Relaxed structures: Fm-3m MgS(100) on Ia-3 In2O3(100)

8 cells of MgS(100) on 1 of In2O3(100), with [010] along [001]; the film is strained by −2.0% and −2.0% in the plane and +1.5% along its normal. The learned potential PET-MAD placed the film on the substrate, for up to three pairs of terminations. DFT then relaxed up to 6 Å on each side of the interface, with the rest of the substrate held and the rest of the film rigid, and the same atoms of each slab alone.

The interface (64 In, 56 Mg, 96 O and 56 S atoms), relaxed in r2SCAN+rVV10:
272
Lattice="10.1503 0 0 0 10.1503 0 0 0 53.76" pbc="T T F"
O 6.409 3.886 6.895
O 8.836 6.259 6.894
In 5.575 2.577 8.103
In 7.619 5.078 8.126
In 9.663 7.572 8.104
In 2.544 0 8.655
O 3.721 1.761 8.797
O 1.368 8.387 8.794
O 8.963 3.626 9.137
O 6.267 6.527 9.134
O 6.556 1.081 9.161
O 8.681 9.07 9.158
O 1.162 1.143 9.642
O 3.92 9.009 9.647
O 6.185 3.774 9.745
O 9.039 6.376 9.742
In 7.704 2.471 10.406
In 7.526 7.684 10.404
In 5.189 0.315 10.509
In 10.041 9.839 10.508
In 2.545 2.448 10.558
In 9.93 4.764 10.59
In 5.3 5.39 10.586
In 2.536 7.704 10.559
O 3.901 3.886 11.422
O 1.177 6.267 11.424
O 9.044 1.218 11.508
O 6.186 8.935 11.508
O 3.561 1.08 11.814
O 1.169 3.529 11.761
O 3.909 6.622 11.762
O 1.516 9.072 11.814
O 8.54 3.906 11.941
O 6.691 6.246 11.939
O 6.309 1.545 11.965
O 8.921 8.608 11.965
In 7.613 0.001 12.724
In 2.538 5.075 12.67
In 4.769 2.532 13.028
In 9.796 2.534 13.045
In 0.306 7.62 13.029
In 5.43 7.617 13.044
In 2.538 0 13.388
In 7.613 5.076 13.418
O 1.201 1.568 14.146
O 6.276 3.507 14.146
O 8.949 6.643 14.146
O 3.874 8.582 14.146
O 8.582 1.111 14.236
O 3.507 3.964 14.236
O 1.568 6.186 14.236
O 6.643 9.04 14.236
O 3.964 1.201 14.603
O 9.04 3.874 14.603
O 6.186 6.276 14.603
O 1.111 8.949 14.603
In 0 0.34 15.573
In 2.538 2.538 15.573
In 7.613 2.538 15.573
In 5.075 4.735 15.573
In 0 5.415 15.573
In 2.538 7.613 15.573
In 7.613 7.613 15.573
In 5.075 9.81 15.573
O 6.186 1.201 16.542
O 1.111 3.874 16.542
O 3.964 6.276 16.542
O 9.04 8.949 16.542
O 1.568 1.111 16.909
O 6.643 3.964 16.909
O 8.582 6.186 16.909
O 3.507 9.04 16.909
O 8.949 1.568 17
O 3.874 3.507 17
O 1.201 6.643 17
O 6.276 8.582 17
In 7.613 0 17.77
In 2.538 5.075 17.77
In 0.34 2.538 18.11
In 5.415 2.538 18.11
In 4.735 7.613 18.11
In 9.81 7.613 18.11
In 2.538 0 18.451
In 7.613 5.075 18.451
O 3.874 1.568 19.221
O 8.949 3.507 19.221
O 6.276 6.643 19.221
O 1.201 8.582 19.221
O 6.643 1.111 19.311
O 1.568 3.964 19.311
O 3.507 6.186 19.311
O 8.582 9.04 19.311
O 1.111 1.201 19.678
O 6.186 3.874 19.678
O 9.04 6.276 19.678
O 3.964 8.949 19.678
In 5.075 0.34 20.648
In 2.538 2.538 20.648
In 7.613 2.538 20.648
In 0 4.735 20.648
In 5.075 5.415 20.648
In 2.538 7.613 20.648
In 7.613 7.613 20.648
In 0 9.81 20.648
O 9.04 1.201 21.617
O 3.964 3.874 21.617
O 1.111 6.276 21.617
O 6.186 8.949 21.617
O 3.507 1.111 21.985
O 8.582 3.964 21.985
O 6.643 6.186 21.985
O 1.568 9.04 21.985
O 6.276 1.568 22.075
O 1.201 3.507 22.075
O 3.874 6.643 22.075
O 8.949 8.582 22.075
In 7.608 0 22.834
In 2.534 5.077 22.806
In 4.724 2.523 23.175
In 9.844 2.532 23.198
In 0.346 7.625 23.185
In 5.382 7.623 23.208
In 2.536 10.143 23.514
In 7.628 5.095 23.564
O 1.227 1.54 24.257
O 3.464 3.906 24.268
O 1.593 6.24 24.291
O 3.835 8.592 24.282
O 8.633 1.091 24.368
O 6.268 3.521 24.409
O 6.587 9.065 24.378
O 8.974 6.669 24.501
O 3.995 1.177 24.7
O 1.064 8.944 24.731
O 8.982 3.9 24.805
O 6.269 6.281 24.81
In 4.899 4.776 25.573
In 0.2 5.394 25.639
In 0.047 0.322 25.749
In 7.593 2.404 25.651
In 7.619 7.797 25.713
In 2.643 2.424 25.782
In 2.424 7.699 25.817
In 4.99 9.813 25.764
O 3.92 6.354 26.445
O 1.162 3.797 26.48
O 6.282 1.086 26.585
O 8.884 9.147 26.7
O 1.492 1.074 27.03
O 4.005 3.538 26.975
O 1.187 6.509 27.123
O 3.558 9.041 27.092
O 8.807 1.836 27.342
O 6.382 8.397 27.37
In 2.648 4.995 27.844
In 7.543 0.083 27.894
In 0.454 2.546 28.067
In 4.612 7.585 28.121
O 1.702 3.657 29.146
O 4.074 5.91 29.083
S 6.979 0.646 30.288
S 4.38 8.485 30.808
S 1.753 0.746 30.946
S 9.319 3.25 30.9
S 6.92 5.857 30.947
S 9.411 8.375 30.938
Mg 4.257 0.793 30.977
S 4.425 3.218 31.037
Mg 1.857 3.37 31.006
Mg 6.864 3.356 31.045
Mg 4.301 5.761 30.954
Mg 9.428 0.732 31.142
Mg 9.436 5.829 31.134
Mg 6.908 8.334 31.093
Mg 1.789 8.384 31.101
S 1.745 5.926 31.181
S 4.38 0.735 33.593
Mg 1.806 0.778 33.567
S 9.365 0.755 33.64
S 1.793 3.287 33.641
Mg 4.34 3.297 33.574
S 6.892 3.253 33.626
Mg 9.421 3.3 33.585
Mg 6.868 5.83 33.567
Mg 1.8 5.851 33.648
S 4.36 5.852 33.625
Mg 4.334 8.364 33.618
S 6.871 8.418 33.612
Mg 9.428 8.356 33.569
S 9.381 5.83 33.696
S 1.813 8.418 33.682
Mg 6.863 0.764 33.82
S 1.801 0.762 36.273
Mg 4.338 0.762 36.273
S 6.876 0.762 36.273
Mg 9.414 0.762 36.273
Mg 1.801 3.299 36.273
S 4.338 3.299 36.273
Mg 6.876 3.299 36.273
S 9.414 3.299 36.273
S 1.801 5.837 36.273
Mg 4.338 5.837 36.273
S 6.876 5.837 36.273
Mg 9.414 5.837 36.273
Mg 1.801 8.375 36.273
S 4.338 8.375 36.273
Mg 6.876 8.375 36.273
S 9.414 8.375 36.273
Mg 1.801 0.762 38.901
S 4.338 0.762 38.901
Mg 6.876 0.762 38.901
S 9.414 0.762 38.901
S 1.801 3.299 38.901
Mg 4.338 3.299 38.901
S 6.876 3.299 38.901
Mg 9.414 3.299 38.901
Mg 1.801 5.837 38.901
S 4.338 5.837 38.901
Mg 6.876 5.837 38.901
S 9.414 5.837 38.901
S 1.801 8.375 38.901
Mg 4.338 8.375 38.901
S 6.876 8.375 38.901
Mg 9.414 8.375 38.901
S 1.801 0.762 41.529
Mg 4.338 0.762 41.529
S 6.876 0.762 41.529
Mg 9.414 0.762 41.529
Mg 1.801 3.299 41.529
S 4.338 3.299 41.529
Mg 6.876 3.299 41.529
S 9.414 3.299 41.529
S 1.801 5.837 41.529
Mg 4.338 5.837 41.529
S 6.876 5.837 41.529
Mg 9.414 5.837 41.529
Mg 1.801 8.375 41.529
S 4.338 8.375 41.529
Mg 6.876 8.375 41.529
S 9.414 8.375 41.529
S 4.338 0.759 44.122
S 9.413 0.759 44.122
S 1.801 3.297 44.122
S 6.876 3.297 44.122
S 4.338 5.835 44.122
S 9.413 5.835 44.122
S 1.801 8.372 44.122
S 6.876 8.372 44.122
Mg 1.8 0.76 44.21
Mg 6.876 0.76 44.21
Mg 4.338 3.298 44.21
Mg 9.413 3.298 44.21
Mg 1.8 5.835 44.21
Mg 6.876 5.835 44.21
Mg 4.338 8.373 44.21
Mg 9.413 8.373 44.21
Mg 4.337 0.76 46.654
Mg 9.412 0.76 46.654
Mg 1.8 3.297 46.654
Mg 6.875 3.297 46.654
Mg 4.337 5.835 46.654
Mg 9.412 5.835 46.654
Mg 1.8 8.373 46.654
Mg 6.875 8.373 46.654
S 1.801 0.759 46.847
S 6.876 0.759 46.847
S 4.338 3.296 46.847
S 9.414 3.296 46.847
S 1.801 5.834 46.847
S 6.876 5.834 46.847
S 4.338 8.371 46.847
S 9.414 8.371 46.847

The strained slab of Fm-3m MgS(100) alone (56 Mg and 56 S atoms), relaxed in r2SCAN+rVV10:
112
Lattice="10.1503 0 0 0 10.1503 0 0 0 30.24" pbc="T T F"
S 1.792 0.76 7.16
S 6.868 0.76 7.16
S 4.33 3.297 7.16
S 9.405 3.297 7.16
S 1.792 5.835 7.16
S 6.868 5.835 7.16
S 4.33 8.372 7.16
S 9.405 8.372 7.16
Mg 4.33 0.76 7.357
Mg 9.405 0.76 7.357
Mg 1.792 3.297 7.357
Mg 6.867 3.297 7.357
Mg 4.33 5.835 7.357
Mg 9.405 5.835 7.357
Mg 1.792 8.373 7.357
Mg 6.867 8.373 7.357
Mg 1.793 0.761 9.816
Mg 6.868 0.761 9.816
Mg 4.33 3.299 9.816
Mg 9.406 3.299 9.816
Mg 1.793 5.837 9.816
Mg 6.868 5.837 9.816
Mg 4.33 8.374 9.816
Mg 9.406 8.374 9.816
S 4.33 0.761 9.883
S 9.406 0.761 9.883
S 1.793 3.299 9.883
S 6.868 3.299 9.883
S 4.33 5.836 9.883
S 9.406 5.836 9.883
S 1.793 8.374 9.883
S 6.868 8.374 9.883
S 1.793 0.765 12.492
Mg 4.331 0.765 12.492
S 6.869 0.765 12.492
Mg 9.406 0.765 12.492
Mg 1.793 3.303 12.492
S 4.331 3.303 12.492
Mg 6.869 3.303 12.492
S 9.406 3.303 12.492
S 1.793 5.84 12.492
Mg 4.331 5.84 12.492
S 6.869 5.84 12.492
Mg 9.406 5.84 12.492
Mg 1.793 8.378 12.492
S 4.331 8.378 12.492
Mg 6.869 8.378 12.492
S 9.406 8.378 12.492
Mg 1.793 0.765 15.12
S 4.331 0.765 15.12
Mg 6.869 0.765 15.12
S 9.406 0.765 15.12
S 1.793 3.303 15.12
Mg 4.331 3.303 15.12
S 6.869 3.303 15.12
Mg 9.406 3.303 15.12
Mg 1.793 5.84 15.12
S 4.331 5.84 15.12
Mg 6.869 5.84 15.12
S 9.406 5.84 15.12
S 1.793 8.378 15.12
Mg 4.331 8.378 15.12
S 6.869 8.378 15.12
Mg 9.406 8.378 15.12
S 1.793 0.765 17.747
Mg 4.331 0.765 17.747
S 6.869 0.765 17.747
Mg 9.406 0.765 17.747
Mg 1.793 3.303 17.747
S 4.331 3.303 17.747
Mg 6.869 3.303 17.747
S 9.406 3.303 17.747
S 1.793 5.84 17.747
Mg 4.331 5.84 17.747
S 6.869 5.84 17.747
Mg 9.406 5.84 17.747
Mg 1.793 8.378 17.747
S 4.331 8.378 17.747
Mg 6.869 8.378 17.747
S 9.406 8.378 17.747
S 4.331 0.763 20.341
S 9.406 0.763 20.341
S 1.793 3.3 20.341
S 6.868 3.3 20.341
S 4.331 5.838 20.341
S 9.406 5.838 20.341
S 1.793 8.375 20.341
S 6.868 8.375 20.341
Mg 1.793 0.764 20.429
Mg 6.868 0.764 20.429
Mg 4.331 3.301 20.429
Mg 9.406 3.301 20.429
Mg 1.793 5.839 20.429
Mg 6.868 5.839 20.429
Mg 4.331 8.376 20.429
Mg 9.406 8.376 20.429
Mg 4.33 0.763 22.873
Mg 9.405 0.763 22.873
Mg 1.792 3.301 22.873
Mg 6.867 3.301 22.873
Mg 4.33 5.838 22.873
Mg 9.405 5.838 22.873
Mg 1.792 8.376 22.873
Mg 6.867 8.376 22.873
S 1.793 0.762 23.066
S 6.869 0.762 23.066
S 4.331 3.3 23.066
S 9.406 3.3 23.066
S 1.793 5.837 23.066
S 6.869 5.837 23.066
S 4.331 8.375 23.066
S 9.406 8.375 23.066

The interface (64 In, 56 Mg, 96 O and 56 S atoms), relaxed in r2SCAN+rVV10:
272
Lattice="10.1503 0 0 0 10.1503 0 0 0 53.76" pbc="T T F"
O 9.063 6.175 7.207
In 9.81 7.582 8.416
In 8.007 5.124 8.625
In 4.911 7.549 8.734
In 2.464 0.05 8.948
O 1.586 8.314 8.859
O 6.762 7.004 8.968
O 3.758 1.6 9.312
O 9.254 3.575 9.422
O 6.848 0.972 9.507
O 3.711 6.112 9.514
O 8.887 9.05 9.504
O 6.502 4.15 9.696
O 4.015 9.008 9.814
O 1.096 1.173 9.957
O 9.12 6.37 10.086
In 7.719 2.528 10.534
In 5.231 0.528 10.648
In 5.186 5.231 10.847
In 2.558 7.486 10.761
In 7.685 7.775 10.811
In 2.567 2.405 10.879
In 10.078 9.917 10.932
In 10.044 4.728 10.959
O 6.163 8.992 11.729
O 9.011 1.278 11.822
O 3.969 3.799 11.75
O 1.167 6.225 11.769
O 1.588 8.976 12.014
O 3.58 1.018 12.129
O 1.238 3.496 12.122
O 6.661 6.248 12.066
O 6.303 1.668 12.19
O 8.538 3.937 12.192
O 3.912 6.586 12.215
O 8.939 8.676 12.347
In 7.537 0.091 12.992
In 2.576 5.068 13.001
In 4.767 2.494 13.349
In 9.784 2.545 13.347
In 0.34 7.61 13.33
In 5.429 7.638 13.298
In 7.593 5.089 13.665
In 2.547 10.12 13.655
O 1.201 1.568 14.428
O 6.276 3.507 14.428
O 8.949 6.643 14.428
O 3.874 8.582 14.428
O 8.582 1.111 14.518
O 3.507 3.964 14.518
O 1.568 6.186 14.518
O 6.643 9.04 14.518
O 3.964 1.201 14.885
O 9.04 3.874 14.885
O 6.186 6.276 14.885
O 1.111 8.949 14.885
In 0 0.34 15.855
In 2.538 2.538 15.855
In 7.613 2.538 15.855
In 5.075 4.735 15.855
In 0 5.415 15.855
In 2.538 7.613 15.855
In 7.613 7.613 15.855
In 5.075 9.81 15.855
O 6.186 1.201 16.824
O 1.111 3.874 16.824
O 3.964 6.276 16.824
O 9.04 8.949 16.824
O 1.568 1.111 17.191
O 6.643 3.964 17.191
O 8.582 6.186 17.191
O 3.507 9.04 17.191
O 8.949 1.568 17.282
O 3.874 3.507 17.282
O 1.201 6.643 17.282
O 6.276 8.582 17.282
In 7.613 0 18.052
In 2.538 5.075 18.052
In 0.34 2.538 18.392
In 5.415 2.538 18.392
In 4.735 7.613 18.392
In 9.81 7.613 18.392
In 2.538 0 18.733
In 7.613 5.075 18.733
O 3.874 1.568 19.503
O 8.949 3.507 19.503
O 6.276 6.643 19.503
O 1.201 8.582 19.503
O 6.643 1.111 19.593
O 1.568 3.964 19.593
O 3.507 6.186 19.593
O 8.582 9.04 19.593
O 1.111 1.201 19.96
O 6.186 3.874 19.96
O 9.04 6.276 19.96
O 3.964 8.949 19.96
In 5.075 0.34 20.93
In 2.538 2.538 20.93
In 7.613 2.538 20.93
In 0 4.735 20.93
In 5.075 5.415 20.93
In 2.538 7.613 20.93
In 7.613 7.613 20.93
In 0 9.81 20.93
O 9.04 1.201 21.899
O 3.964 3.874 21.899
O 1.111 6.276 21.899
O 6.186 8.949 21.899
O 3.507 1.111 22.267
O 8.582 3.964 22.267
O 6.643 6.186 22.267
O 1.568 9.04 22.267
O 6.276 1.568 22.357
O 1.201 3.507 22.357
O 3.874 6.643 22.357
O 8.949 8.582 22.357
In 7.603 0.038 23.128
In 2.561 5.051 23.133
In 0.366 7.604 23.429
In 5.39 7.664 23.43
In 4.71 2.51 23.483
In 9.808 2.561 23.488
In 7.602 5.109 23.792
In 2.598 10.073 23.794
O 1.201 1.476 24.463
O 6.245 3.586 24.49
O 1.622 6.227 24.567
O 3.85 8.502 24.567
O 6.577 9.14 24.627
O 3.491 3.869 24.73
O 8.918 6.686 24.675
O 8.528 1.226 24.769
O 1.111 8.886 24.941
O 6.207 6.373 25.006
O 3.991 1.164 25.058
O 8.958 3.939 25.116
In 0.012 0.21 25.822
In 4.963 4.941 25.845
In 0.123 5.469 25.834
In 7.574 7.793 25.917
In 7.452 2.649 26.007
In 2.491 2.275 26.058
In 2.479 7.696 26.209
In 4.932 9.631 26.152
O 1.206 3.839 26.569
O 8.947 9.095 26.876
O 6.126 1.136 26.972
O 3.712 6.033 27.042
O 6.262 4.016 27.215
O 3.254 9.286 27.241
O 1.056 1.163 27.31
O 0.968 6.684 27.279
O 6.325 8.515 27.436
In 7.585 10.085 28.04
In 0.101 2.756 28.116
In 2.194 5.106 28.079
O 8.275 2.067 28.21
In 5.244 2.563 28.19
O 3.218 2.851 28.161
O 0.406 4.545 28.991
Mg 2.815 2.29 30.086
Mg 8.063 2.373 30.269
S 7.946 9.874 30.521
S 5.507 2.263 30.607
S 3.017 4.893 30.658
S 2.95 9.963 30.709
S 0.389 2.148 30.769
S 7.914 4.832 30.752
Mg 0.298 4.898 30.835
Mg 8.002 7.314 30.823
S 0.386 7.413 30.753
S 5.469 7.394 30.753
Mg 2.937 7.461 30.809
Mg 5.478 4.939 30.937
Mg 0.459 9.845 30.854
Mg 5.391 9.83 30.912
Mg 7.984 4.809 33.331
Mg 0.385 7.386 33.337
Mg 2.906 9.982 33.31
Mg 0.389 2.299 33.377
S 2.934 2.333 33.403
S 7.972 2.285 33.354
S 0.377 4.837 33.379
Mg 2.903 4.835 33.375
S 5.439 4.834 33.433
S 2.922 7.399 33.397
Mg 5.451 7.388 33.35
S 7.988 7.408 33.39
S 0.354 9.918 33.413
S 5.474 9.947 33.402
Mg 5.444 2.317 33.487
Mg 7.995 9.95 33.478
S 0.376 2.313 36.023
Mg 2.914 2.313 36.023
S 5.452 2.313 36.023
Mg 7.989 2.313 36.023
Mg 0.376 4.851 36.023
S 2.914 4.851 36.023
Mg 5.452 4.851 36.023
S 7.989 4.851 36.023
S 0.376 7.388 36.023
Mg 2.914 7.388 36.023
S 5.452 7.388 36.023
Mg 7.989 7.388 36.023
Mg 0.376 9.926 36.023
S 2.914 9.926 36.023
Mg 5.452 9.926 36.023
S 7.989 9.926 36.023
Mg 0.376 2.313 38.651
S 2.914 2.313 38.651
Mg 5.452 2.313 38.651
S 7.989 2.313 38.651
S 0.376 4.851 38.651
Mg 2.914 4.851 38.651
S 5.452 4.851 38.651
Mg 7.989 4.851 38.651
Mg 0.376 7.388 38.651
S 2.914 7.388 38.651
Mg 5.452 7.388 38.651
S 7.989 7.388 38.651
S 0.376 9.926 38.651
Mg 2.914 9.926 38.651
S 5.452 9.926 38.651
Mg 7.989 9.926 38.651
S 0.376 2.313 41.279
Mg 2.914 2.313 41.279
S 5.452 2.313 41.279
Mg 7.989 2.313 41.279
Mg 0.376 4.851 41.279
S 2.914 4.851 41.279
Mg 5.452 4.851 41.279
S 7.989 4.851 41.279
S 0.376 7.388 41.279
Mg 2.914 7.388 41.279
S 5.452 7.388 41.279
Mg 7.989 7.388 41.279
Mg 0.376 9.926 41.279
S 2.914 9.926 41.279
Mg 5.452 9.926 41.279
S 7.989 9.926 41.279
S 2.914 2.311 43.873
S 7.989 2.311 43.873
S 0.376 4.848 43.873
S 5.451 4.848 43.873
S 2.914 7.386 43.873
S 7.989 7.386 43.873
S 0.376 9.923 43.873
S 5.451 9.923 43.873
Mg 0.376 2.312 43.96
Mg 5.451 2.312 43.96
Mg 2.914 4.849 43.96
Mg 7.989 4.849 43.96
Mg 0.376 7.387 43.96
Mg 5.451 7.387 43.96
Mg 2.914 9.924 43.96
Mg 7.989 9.924 43.96
Mg 2.913 2.311 46.404
Mg 7.988 2.311 46.404
Mg 0.375 4.849 46.404
Mg 5.45 4.849 46.404
Mg 2.913 7.386 46.404
Mg 7.988 7.386 46.404
Mg 0.375 9.924 46.404
Mg 5.45 9.924 46.404
S 0.376 2.31 46.598
S 5.452 2.31 46.598
S 2.914 4.848 46.598
S 7.989 4.848 46.598
S 0.376 7.385 46.598
S 5.452 7.385 46.598
S 2.914 9.923 46.598
S 7.989 9.923 46.598
